Relaxed structures: Pm-3m YbHg(110) on Ia-3 Tm2O3(110)

4 cells of YbHg(110) on 1 of Tm2O3(110), with [1-1-2] along [1-1-1]; the film is strained by +0.7% and +0.7% in the plane and −0.4% along its normal. The learned potential PET-MAD placed the film on the substrate, for up to three pairs of terminations. DFT then relaxed up to 6 Å on each side of the interface, with the rest of the substrate held and the rest of the film rigid, and the same atoms of each slab alone.

The interface (20 Hg, 60 O, 40 Tm and 20 Yb atoms), relaxed in r2SCAN+rVV10:
140
Lattice="8.9741 0 0 -2.9914 8.4608 0 0 0 44.8" pbc="T T F"
O 3.781 2.333 7.117
O 0.817 4.177 7.064
Tm 4.268 0.216 7.228
O 6.545 5.836 7.264
O 2.389 6.799 7.286
Tm 1.495 2.155 7.413
Tm 4.523 6.399 7.472
O 8.277 1.856 7.63
Tm -1.257 4.062 7.623
O 2.242 0.004 7.684
Tm 1.675 5.228 8.799
O 5.128 0.747 9.113
O 3.954 5.115 9.081
Tm -1.66 7.125 9.146
O 5.145 7.646 9.076
Tm 4.297 2.916 9.201
O 1.999 2.999 9.364
O 6.458 3.315 9.37
O -0.471 5.265 9.352
Tm 7.327 1.216 9.483
O -0.73 8.374 10.794
O 1.982 6.26 10.863
Tm 4.284 6.454 10.903
O -0.456 2.254 11.068
Tm -1.48 4.241 11.132
Tm 1.493 8.455 11.144
O 6.456 6.208 11.203
O 3.986 2.202 11.348
Tm 1.702 2.003 11.362
O 6.715 0.06 11.463
Tm -1.298 7.263 12.796
O 6.439 3.17 12.873
O 3.972 5.47 12.882
Tm 7.676 1.337 13.038
O -0.457 5.144 12.958
Tm 1.694 5.568 13.038
O 2.01 3.399 13.118
O 0.842 0.782 13.203
O 0.842 7.684 13.194
Tm 4.289 3.313 13.28
O 3.833 8.456 14.549
Tm 7.281 4.37 14.628
O -2.28 6.58 14.634
O 3.703 1.794 14.785
Tm 1.496 2.115 14.87
Tm 4.487 6.346 14.87
O -0.712 2.437 14.955
O 2.28 6.111 15.106
Tm 1.693 8.321 15.112
O 5.141 4.235 15.191
Tm 7.676 0.918 16.459
O 2.149 3.448 16.537
O -0.842 5.008 16.546
O 0.981 0.831 16.622
Tm 4.289 2.893 16.702
Tm -1.694 7.123 16.702
O 0.457 7.547 16.782
O 5.526 1.061 16.867
Tm 1.298 5.428 16.944
O 5.002 7.221 16.858
O 5.271 4.143 18.213
O 7.993 2.071 18.297
Tm 1.298 2.255 18.291
O 2.535 6.487 18.449
Tm 4.487 0 18.534
Tm -1.496 4.23 18.534
O 3.448 1.974 18.619
Tm 4.685 6.206 18.776
O -2.01 6.39 18.77
O 0.712 4.318 18.855
Tm 4.687 3.029 20.125
O 0.988 1.238 20.207
O 0.463 7.41 20.219
O 5.522 0.907 20.308
Tm 7.677 1.33 20.343
Tm 1.698 5.571 20.373
O 5 7.628 20.437
O 6.826 3.449 20.507
O 3.827 5.009 20.527
Tm -1.7 7.553 20.577
O 0.883 4.214 21.91
Tm 4.297 0.13 22.004
O 3.721 2.334 21.971
O 6.681 6.043 22.09
Tm 1.513 2.114 22.225
Tm 4.456 6.332 22.229
O 2.261 6.661 22.295
O 8.282 1.865 22.391
Tm -1.29 4.097 22.429
O 2.156 0 22.518
Tm 1.669 5.106 23.806
O 3.914 5.074 23.922
Tm -1.688 7.138 23.909
O 5.131 7.605 23.924
O 5.06 0.772 24.039
Tm 4.33 2.966 23.99
O 6.505 3.266 24.024
Tm 7.197 1.125 24.077
O -0.51 5.33 24.126
O 2.032 2.938 24.209
Yb 4.471 6.341 25.82
Yb -1.477 4.265 25.942
Yb 4.542 0.145 26.217
Yb 1.597 2.295 26.286
Hg 1.617 5.531 26.838
Hg -1.448 7.581 26.829
Hg 7.652 1.224 26.932
Hg 4.546 3.247 26.965
Hg 5.983 5.319 28.898
Hg 2.993 7.467 29.036
Hg 2.999 1.087 29.112
Hg 0.026 3.2 29.052
Yb 6.02 2.146 29.325
Yb 2.981 4.299 29.308
Yb -0.026 6.364 29.28
Yb -2.979 8.45 29.334
Yb 4.498 0.036 31.818
Hg 7.49 1.094 31.818
Yb 1.507 2.152 31.818
Hg 4.498 3.209 31.818
Yb -1.484 4.267 31.818
Hg 1.507 5.324 31.818
Yb 4.498 6.382 31.818
Hg -1.484 7.44 31.818
Yb 0.013 0.036 34.453
Yb 5.995 2.151 34.453
Yb 3.004 4.266 34.453
Yb 0.013 6.382 34.453
Hg 3.006 1.097 34.578
Hg 0.015 3.212 34.578
Hg 5.998 5.327 34.578
Hg 3.006 7.442 34.578
Hg 7.49 1.092 37.063
Hg 4.498 3.207 37.063
Hg 1.507 5.322 37.063
Hg -1.484 7.437 37.063
Yb 4.499 0.036 37.234
Yb 1.507 2.151 37.234
Yb -1.484 4.266 37.234
Yb 4.499 6.382 37.234

The slab of Ia-3 Tm2O3(110) alone (60 O and 40 Tm atoms), relaxed in r2SCAN+rVV10:
100
Lattice="8.9741 0 0 -2.9914 8.4608 0 0 0 30.72" pbc="T T F"
O 0.817 4.177 6.702
O 3.781 2.333 6.755
Tm 4.268 0.216 6.866
O 6.545 5.836 6.902
O 2.389 6.799 6.924
Tm 1.495 2.155 7.051
Tm 4.523 6.399 7.11
O 2.242 0.004 7.322
O 8.277 1.856 7.268
Tm -1.257 4.062 7.261
Tm 1.675 5.228 8.437
O 3.954 5.115 8.719
O 5.145 7.646 8.713
O 5.128 0.747 8.751
Tm 4.297 2.916 8.839
Tm -1.66 7.125 8.784
O 1.999 2.999 9.002
O 6.458 3.315 9.008
O -0.471 5.265 8.99
Tm 7.327 1.216 9.121
O -0.73 8.374 10.432
O 1.982 6.26 10.501
Tm 4.284 6.454 10.541
O -0.456 2.254 10.706
Tm -1.48 4.241 10.77
O 6.456 6.208 10.841
Tm 1.493 8.455 10.782
Tm 1.702 2.003 11
O 3.986 2.202 10.986
O 6.715 0.06 11.101
Tm -1.298 7.263 12.434
O 6.439 3.17 12.511
O 3.972 5.47 12.52
O -0.457 5.144 12.596
Tm 7.676 1.337 12.676
Tm 1.694 5.568 12.676
O 0.842 0.782 12.841
O 2.01 3.399 12.756
O 0.842 7.684 12.832
Tm 4.289 3.313 12.918
O 3.833 8.456 14.187
Tm 7.281 4.37 14.266
O -2.28 6.58 14.272
O 3.703 1.794 14.423
Tm 1.496 2.115 14.508
Tm 4.487 6.346 14.508
O -0.712 2.437 14.593
O 2.28 6.111 14.744
O 5.141 4.235 14.829
Tm 1.693 8.321 14.75
Tm 7.676 0.918 16.097
O 2.149 3.448 16.175
O -0.842 5.008 16.183
O 0.981 0.831 16.26
Tm 4.289 2.893 16.34
Tm -1.694 7.123 16.34
O 0.457 7.547 16.419
O 5.526 1.061 16.505
O 5.002 7.221 16.496
Tm 1.298 5.428 16.582
O 7.993 2.071 17.935
Tm 1.298 2.255 17.929
O 5.271 4.143 17.85
O 2.535 6.487 18.087
Tm 4.487 0 18.172
Tm -1.496 4.23 18.172
O 3.448 1.974 18.257
Tm 4.685 6.206 18.414
O -2.01 6.39 18.408
O 0.712 4.318 18.493
O 0.98 1.218 19.845
Tm 4.697 3.048 19.76
O 0.446 7.386 19.83
O 5.529 0.909 19.92
Tm 7.671 1.339 19.985
Tm 1.709 5.556 19.998
O 5.007 7.632 20.081
O 6.84 3.475 20.188
O 3.844 5.026 20.169
Tm -1.716 7.54 20.213
O 3.68 2.306 21.544
O 0.869 4.179 21.536
Tm 4.292 0.099 21.583
O 6.679 6.04 21.786
Tm 1.486 2.078 21.87
Tm 4.437 6.367 21.938
O 2.254 6.639 21.905
O 8.235 1.858 22.056
Tm -1.311 4.093 22.187
O -0.841 8.433 22.191
Tm 1.705 5.008 23.342
O 5.165 0.775 23.442
O 3.898 4.936 23.384
Tm 4.259 2.873 23.525
Tm -1.704 7.082 23.509
O 5.234 7.746 23.572
Tm 7.158 1.165 23.726
O 6.447 3.194 23.698
O 2.063 2.898 23.789
O -0.353 5.489 23.764

The strained slab of Pm-3m YbHg(110) alone (20 Hg and 20 Yb atoms), relaxed in r2SCAN+rVV10:
40
Lattice="8.9741 0 0 -2.9914 8.4608 0 0 0 24" pbc="T T F"
Yb 4.55 0.071 6.731
Yb 1.558 2.187 6.731
Yb -1.433 4.302 6.731
Yb 4.55 6.417 6.731
Hg 7.541 1.129 6.865
Hg 4.55 3.244 6.865
Hg 1.559 5.359 6.865
Hg -1.433 7.475 6.865
Yb 0.062 0.07 9.399
Hg 3.054 1.128 9.396
Yb 6.045 2.186 9.399
Hg 0.062 3.244 9.396
Yb 3.054 4.301 9.399
Hg 6.045 5.359 9.396
Yb 0.062 6.416 9.399
Hg 3.054 7.474 9.396
Yb 4.548 0.07 11.999
Hg 7.54 1.128 11.999
Yb 1.557 2.185 11.999
Hg 4.548 3.243 11.999
Yb -1.434 4.301 11.999
Hg 1.557 5.358 11.999
Yb 4.548 6.416 11.999
Hg -1.434 7.473 11.999
Yb 0.062 0.07 14.634
Yb 6.045 2.185 14.634
Yb 3.054 4.3 14.634
Yb 0.063 6.415 14.634
Hg 3.056 1.13 14.758
Hg 0.065 3.246 14.758
Hg 6.048 5.361 14.758
Hg 3.056 7.476 14.758
Hg 7.54 1.125 17.244
Hg 4.548 3.241 17.244
Hg 1.557 5.356 17.244
Hg -1.434 7.471 17.244
Yb 4.549 0.07 17.415
Yb 1.557 2.185 17.415
Yb -1.434 4.3 17.415
Yb 4.549 6.415 17.415

The interface (20 Hg, 60 O, 40 Tm and 20 Yb atoms), relaxed in r2SCAN+rVV10:
140
Lattice="8.9741 0 0 -2.9914 8.4608 0 0 0 44.8" pbc="T T F"
O 5.024 0.738 7.146
Tm 1.668 5.014 7.148
O 5.285 7.803 7.118
O 3.837 5.029 7.175
O -0.47 5.385 7.324
Tm 4.261 2.841 7.354
Tm -1.702 7.145 7.399
O 1.955 2.964 7.459
O 6.354 3.212 7.534
Tm 7.169 1.152 7.571
Tm 4.294 6.427 8.778
O -0.754 8.384 8.829
O 1.958 6.209 8.927
O -0.494 2.21 9.095
Tm -1.48 4.199 9.062
Tm 1.469 8.436 9.132
O 6.466 6.216 9.193
Tm 1.652 2.002 9.429
O 3.959 2.175 9.423
O 6.672 0.063 9.453
Tm -1.324 7.247 10.837
O 6.459 3.179 10.895
O 4.008 5.509 10.87
O -0.474 5.143 10.971
Tm 7.643 1.317 11.053
Tm 1.699 5.575 11.078
O 0.826 0.785 11.237
O 2.008 3.395 11.162
O 0.832 7.704 11.214
Tm 4.305 3.314 11.302
O 3.833 8.456 12.648
Tm 7.281 4.37 12.727
O -2.28 6.58 12.733
O 3.703 1.794 12.884
Tm 1.496 2.115 12.969
Tm 4.487 6.346 12.969
O -0.712 2.437 13.054
O 2.28 6.111 13.205
Tm 1.693 8.321 13.211
O 5.141 4.235 13.29
Tm 7.676 0.918 14.558
O 2.149 3.448 14.636
O -0.842 5.008 14.644
O 0.981 0.831 14.721
Tm 4.289 2.893 14.801
Tm -1.694 7.123 14.801
O 0.457 7.547 14.88
O 5.526 1.061 14.965
Tm 1.298 5.428 15.043
O 5.002 7.221 14.957
O 5.271 4.143 16.311
O 7.993 2.071 16.396
Tm 1.298 2.255 16.39
O 2.535 6.487 16.548
Tm 4.487 0 16.633
Tm -1.496 4.23 16.633
O 3.448 1.974 16.718
Tm 4.685 6.206 16.875
O -2.01 6.39 16.869
O 0.712 4.318 16.954
Tm 4.685 3.033 18.222
O 0.981 1.24 18.308
O 0.456 7.4 18.3
O 5.526 0.913 18.384
Tm 7.676 1.337 18.464
Tm 1.694 5.568 18.464
O 5.002 7.63 18.544
O 6.825 3.453 18.621
O 3.833 5.012 18.629
Tm -1.693 7.543 18.707
O 0.848 4.241 19.993
Tm 4.28 0.146 20.062
O 3.709 2.353 20.067
O 6.699 6.032 20.231
Tm 1.499 2.126 20.276
Tm 4.489 6.343 20.308
O 2.279 6.676 20.404
O 8.268 1.883 20.531
Tm -1.284 4.092 20.516
O 2.147 0.016 20.651
Tm 1.708 5.175 21.941
O 5.091 0.783 22.003
O 5.136 7.655 21.998
O 3.954 5.082 22.065
Tm 4.29 2.917 22.152
O 6.455 3.307 22.201
Tm -1.7 7.119 22.188
O 2.009 3.003 22.259
O -0.454 5.277 22.298
Tm 7.264 1.169 22.39
Tm 4.295 6.502 23.753
O -0.786 8.34 23.806
O -0.506 2.175 23.914
Tm -1.473 4.206 23.857
O 2.002 6.258 23.876
O 6.435 6.104 23.993
Tm 1.482 8.453 23.962
Tm 1.662 1.937 24.064
O 6.649 0.078 24.217
O 3.931 2.197 24.195
Yb -1.601 7.23 25.797
Yb 7.529 1.12 25.966
Yb 1.58 5.408 25.994
Yb 4.377 3.009 26.222
Hg 4.465 6.206 26.826
Hg -1.44 4.221 26.856
Hg 1.445 2.23 26.961
Hg 1.338 8.362 26.962
Hg 5.946 8.396 28.856
Hg 5.903 2.054 29.027
Hg -0.028 6.272 29.032
Hg 2.927 4.184 29.085
Yb 2.898 1.004 29.34
Yb 5.952 5.231 29.304
Yb 2.992 7.357 29.291
Yb -0.096 3.108 29.369
Yb 7.425 1.007 31.823
Hg 1.442 2.065 31.823
Yb 4.434 3.122 31.823
Hg 7.425 4.18 31.823
Yb 1.442 5.237 31.823
Hg 4.434 6.295 31.823
Yb -1.549 7.353 31.823
Hg 1.442 8.41 31.823
Yb 2.939 1.007 34.458
Yb -0.052 3.122 34.458
Yb 5.931 5.237 34.458
Yb 2.939 7.352 34.458
Hg 5.933 2.067 34.583
Hg 2.942 4.183 34.583
Hg -0.05 6.298 34.583
Hg 5.933 8.413 34.583
Hg 1.442 2.062 37.068
Hg 7.425 4.178 37.068
Hg 4.434 6.293 37.068
Hg 1.442 8.408 37.068
Yb 7.426 1.006 37.24
Yb 4.434 3.122 37.24
Yb 1.443 5.237 37.24
Yb -1.548 7.352 37.24

The slab of Ia-3 Tm2O3(110) alone (60 O and 40 Tm atoms), relaxed in r2SCAN+rVV10:
100
Lattice="8.9741 0 0 -2.9914 8.4608 0 0 0 30.72" pbc="T T F"
O 5.024 0.738 6.727
Tm 1.668 5.014 6.729
O 5.285 7.803 6.699
O 3.837 5.029 6.756
Tm 4.261 2.841 6.935
O -0.47 5.385 6.905
O 1.955 2.964 7.04
Tm -1.702 7.145 6.979
O 6.354 3.212 7.115
Tm 7.169 1.152 7.152
Tm 4.294 6.427 8.359
O -0.754 8.384 8.41
O 1.958 6.209 8.508
Tm -1.48 4.199 8.643
O -0.494 2.21 8.676
Tm 1.469 8.436 8.713
O 6.466 6.216 8.774
O 6.672 0.063 9.034
Tm 1.652 2.002 9.01
O 3.959 2.175 9.004
Tm -1.324 7.247 10.418
O 6.459 3.179 10.476
O 4.008 5.509 10.451
Tm 7.643 1.317 10.634
O -0.474 5.143 10.552
O 2.008 3.395 10.743
Tm 1.699 5.575 10.659
O 0.826 0.785 10.818
O 0.832 7.704 10.795
Tm 4.305 3.314 10.883
O 3.833 8.456 12.229
Tm 7.281 4.37 12.307
O -2.28 6.58 12.314
O 3.703 1.794 12.465
Tm 1.496 2.115 12.55
Tm 4.487 6.346 12.55
O -0.712 2.437 12.635
O 2.28 6.111 12.786
Tm 1.693 8.321 12.792
O 5.141 4.235 12.871
Tm 7.676 0.918 14.139
O 2.149 3.448 14.217
O -0.842 5.008 14.225
O 0.981 0.831 14.302
Tm 4.289 2.893 14.382
Tm -1.694 7.123 14.382
O 5.526 1.061 14.546
O 5.002 7.221 14.538
O 0.457 7.547 14.461
Tm 1.298 5.428 14.624
O 5.271 4.143 15.892
O 7.993 2.071 15.977
Tm 1.298 2.255 15.971
O 2.535 6.487 16.129
Tm 4.487 0 16.213
Tm -1.496 4.23 16.213
O 3.448 1.974 16.298
O -2.01 6.39 16.45
O 0.712 4.318 16.535
Tm 4.685 6.206 16.456
Tm 4.685 3.033 17.803
O 0.981 1.24 17.889
O 0.456 7.4 17.881
O 5.526 0.913 17.965
Tm 7.676 1.337 18.045
Tm 1.694 5.568 18.045
O 5.002 7.63 18.125
O 6.825 3.453 18.202
O 3.833 5.012 18.21
Tm -1.693 7.543 18.288
Tm 4.285 0.148 19.639
O 3.71 2.348 19.642
O 0.83 4.232 19.554
O 6.693 6.027 19.813
Tm 1.496 2.108 19.856
Tm 4.492 6.356 19.869
O 2.281 6.679 19.95
O 8.266 1.881 20.134
Tm -1.283 4.084 20.09
O -0.853 8.455 20.209
O 5.174 0.82 21.545
Tm 1.72 5.185 21.477
O 3.957 5.074 21.586
O 5.128 7.684 21.585
Tm 4.309 2.923 21.728
O 2.034 2.986 21.822
O 6.487 3.319 21.832
Tm -1.717 7.124 21.802
O -0.466 5.286 21.884
Tm 7.351 1.223 22.116
O 2.017 6.374 23.222
Tm 4.247 6.569 23.235
O -0.725 8.451 23.171
Tm 4.54 0.035 23.42
Tm -1.471 4.266 23.384
O -0.339 2.417 23.521
Tm 1.783 1.94 23.602
O 6.272 5.955 23.572
O 3.908 2.18 23.738
O 6.638 0.075 23.807
